Relaxed crystal structures

BaCr2Te4 (R-3m), relaxed in r2SCAN:
{"group": "R-3m", "cell": {"a": 4.17, "c": 42.638}, "sites": [["Ba", "3a", 0, 0, 0], ["Cr", "6c", 0, 0, 0.0934], ["Te", "6c", 0, 0, 0.2077], ["Te", "6c", 0, 0, 0.3906]]}

BaCr2Te4 (Pnma), relaxed in r2SCAN:
{"group": "Pnma", "cell": {"a": 12.911, "b": 4.189, "c": 14.977}, "sites": [["Ba", "4c", 0.7633, 0.25, 0.672], ["Cr", "4c", 0.4187, 0.25, 0.0967], ["Cr", "4c", 0.4435, 0.25, 0.6105], ["Te", "4c", 0.1987, 0.25, 0.1434], ["Te", "4c", 0.1127, 0.25, 0.4795], ["Te", "4c", 0.5308, 0.25, 0.7875], ["Te", "4c", 0.4219, 0.25, 0.4285]]}

BaCr2Te4 (Pmmn), relaxed in r2SCAN:
{"group": "Pmmn", "origin": 2, "cell": {"a": 15.977, "b": 8.137, "c": 7.062}, "sites": [["Ba", "2b", 0.75, 0.25, 0.1444], ["Ba", "2a", 0.25, 0.25, 0.4813], ["Cr", "4c", 0.5, 0.5, 0], ["Cr", "4f", 0.4999, 0.25, 0.4962], ["Te", "4f", 0.5916, 0.25, 0.8255], ["Te", "4f", 0.4082, 0.25, 0.1599], ["Te", "8g", 0.5926, 0.4993, 0.3332]]}

BaCr2Te4 (P2/c), relaxed in r2SCAN:
{"group": "P2/c", "cell": {"a": 8.239, "b": 8.123, "c": 7.126, "beta": 105.14}, "sites": [["Ba", "2f", 0.5, 0.3241, 0.25], ["Cr", "2e", 0, 0.1311, 0.25], ["Cr", "2e", 0, 0.628, 0.25], ["Te", "4g", 0.1795, 0.1175, 0.966], ["Te", "4g", 0.1893, 0.6193, 0.9813]]}

BaCr2Te4 (C2/m), relaxed in r2SCAN:
{"group": "C2/m", "cell": {"a": 36.417, "b": 4.162, "c": 25.039, "beta": 138.48}, "sites": [["Ba", "4i", 0.1434, 0, 0.0645], ["Ba", "4i", 0.3406, 0, 0.2605], ["Ba", "4i", 0.2567, 0, 0.3519], ["Cr", "2a", 0, 0, 0], ["Cr", "2d", 0, 0.5, 0.5], ["Cr", "4i", 0.4195, 0, 0.7983], ["Cr", "4i", 0.3934, 0, 0.6408], ["Cr", "4i", 0.9437, 0, 0.5638], ["Cr", "4i", 0.0441, 0, 0.797], ["Cr", "4i", 0.6837, 0, 0.9347], ["Te", "4i", 0.9514, 0, 0.7604], ["Te", "4i", 0.5957, 0, 0.9047], ["Te", "4i", 0.2308, 0, 0.0436], ["Te", "4i", 0.8675, 0, 0.1751], ["Te", "4i", 0.5142, 0, 0.3224], ["Te", "4i", 0.5246, 0, 0.9583], ["Te", "4i", 0.1049, 0, 0.1606], ["Te", "4i", 0.6817, 0, 0.3599], ["Te", "4i", 0.9623, 0, 0.3964], ["Te", "4i", 0.4048, 0, 0.4598], ["Te", "4i", 0.8536, 0, 0.534], ["Te", "4i", 0.7475, 0, 0.2282]]}

BaCr2Te4 (P-1), relaxed in r2SCAN:
{"group": "P-1", "cell": {"a": 10.582, "b": 10.596, "c": 18.439, "alpha": 89.98, "beta": 90.51, "gamma": 120.11}, "sites": [["Ba", "2i", 0.3316, 0.6622, 0.387], ["Ba", "2i", 0.8398, 0.6435, 0.3928], ["Ba", "2i", 0.3479, 0.1924, 0.3967], ["Ba", "2i", 0.8028, 0.1573, 0.3945], ["Cr", "2i", 0.2847, 0.8531, 0.0002], ["Cr", "2i", 0.012, 0.007, 0.1558], ["Cr", "2i", 0.2882, 0.8447, 0.1735], ["Cr", "2i", 0.5716, 0.7169, 0.1669], ["Cr", "2i", 0.8509, 0.5657, 0.1706], ["Cr", "2i", 0.1469, 0.4263, 0.1666], ["Cr", "2i", 0.4317, 0.2861, 0.1689], ["Cr", "2i", 0.7223, 0.1412, 0.1784], ["Te", "2i", 0.3331, 0.663, 0.0855], ["Te", "2i", 0.6184, 0.5228, 0.0904], ["Te", "2i", 0.8988, 0.3738, 0.092], ["Te", "2i", 0.2034, 0.2469, 0.0834], ["Te", "2i", 0.4806, 0.0912, 0.0902], ["Te", "2i", 0.7607, 0.9572, 0.0854], ["Te", "2i", 0.0498, 0.7994, 0.0857], ["Te", "2i", 0.6682, 0.3326, 0.2672], ["Te", "2i", 0.3853, 0.4729, 0.2514], ["Te", "2i", 0.0893, 0.6127, 0.2546], ["Te", "2i", 0.8185, 0.7785, 0.2385], ["Te", "2i", 0.5346, 0.9054, 0.2594], ["Te", "2i", 0.2324, 0.0351, 0.241], ["Te", "2i", 0.9764, 0.1888, 0.245], ["Te", "1b", 0, 0, 0.5], ["Te", "1f", 0.5, 0, 0.5], ["Te", "1g", 0, 0.5, 0.5], ["Te", "1h", 0.5, 0.5, 0.5]]}

BaCr2Te4 (P-1), relaxed in r2SCAN:
{"group": "P-1", "cell": {"a": 7.071, "b": 8.146, "c": 8.312, "alpha": 75.75, "beta": 81.87, "gamma": 90.02}, "sites": [["Ba", "2i", 0.8188, 0.7501, 0.4961], ["Cr", "2i", 0.7492, 0.1236, 0.0014], ["Cr", "2i", 0.7448, 0.6256, 0.0017], ["Te", "2i", 0.0522, 0.5782, 0.1858], ["Te", "2i", 0.0537, 0.0786, 0.1859], ["Te", "2i", 0.5453, 0.8291, 0.1831], ["Te", "2i", 0.558, 0.3287, 0.1834]]}

BaCr2Te4 (P21/m), relaxed in r2SCAN:
{"group": "P2_1/m", "cell": {"a": 7.067, "b": 15.963, "c": 8.143, "beta": 90.02}, "sites": [["Ba", "2e", 0.9003, 0.25, 0.8746], ["Ba", "2e", 0.2648, 0.25, 0.3763], ["Cr", "4f", 0.7492, 0.0005, 0.1239], ["Cr", "4f", 0.7454, 0.0005, 0.6262], ["Te", "4f", 0.0825, 0.0929, 0.6256], ["Te", "4f", 0.0838, 0.093, 0.1245], ["Te", "4f", 0.5767, 0.0915, 0.875], ["Te", "4f", 0.5892, 0.0913, 0.3749]]}

BaCr2Te4 (P-1), relaxed in r2SCAN+rVV10:
{"group": "P-1", "cell": {"a": 7.024, "b": 8.088, "c": 8.255, "alpha": 75.71, "beta": 81.92, "gamma": 90.02}, "sites": [["Ba", "2i", 0.819, 0.75, 0.4955], ["Cr", "2i", 0.7494, 0.1231, 0.0027], ["Cr", "2i", 0.7441, 0.6257, 0.0017], ["Te", "2i", 0.0524, 0.578, 0.1859], ["Te", "2i", 0.0547, 0.0783, 0.1869], ["Te", "2i", 0.5429, 0.8282, 0.185], ["Te", "2i", 0.559, 0.328, 0.186]]}

BaCr2Te4 (Pnma), relaxed in r2SCAN+rVV10:
{"group": "Pnma", "cell": {"a": 12.823, "b": 4.165, "c": 14.876}, "sites": [["Ba", "4c", 0.7634, 0.25, 0.6719], ["Cr", "4c", 0.4184, 0.25, 0.0968], ["Cr", "4c", 0.4436, 0.25, 0.6107], ["Te", "4c", 0.199, 0.25, 0.143], ["Te", "4c", 0.1133, 0.25, 0.4794], ["Te", "4c", 0.5306, 0.25, 0.7872], ["Te", "4c", 0.4212, 0.25, 0.4283]]}

BaCr2Te4 (Pnma), relaxed in r2SCAN+rVV10:
{"group": "Pnma", "cell": {"a": 17.137, "b": 4.094, "c": 11.65}, "sites": [["Ba", "4c", 0.2015, 0.25, 0.2322], ["Cr", "4c", 0.0914, 0.25, 0.9256], ["Cr", "4c", 0.4689, 0.25, 0.1397], ["Te", "4c", 0.0075, 0.25, 0.1314], ["Te", "4c", 0.1321, 0.25, 0.7003], ["Te", "4c", 0.3081, 0.25, 0.4875], ["Te", "4c", 0.4266, 0.25, 0.9117]]}
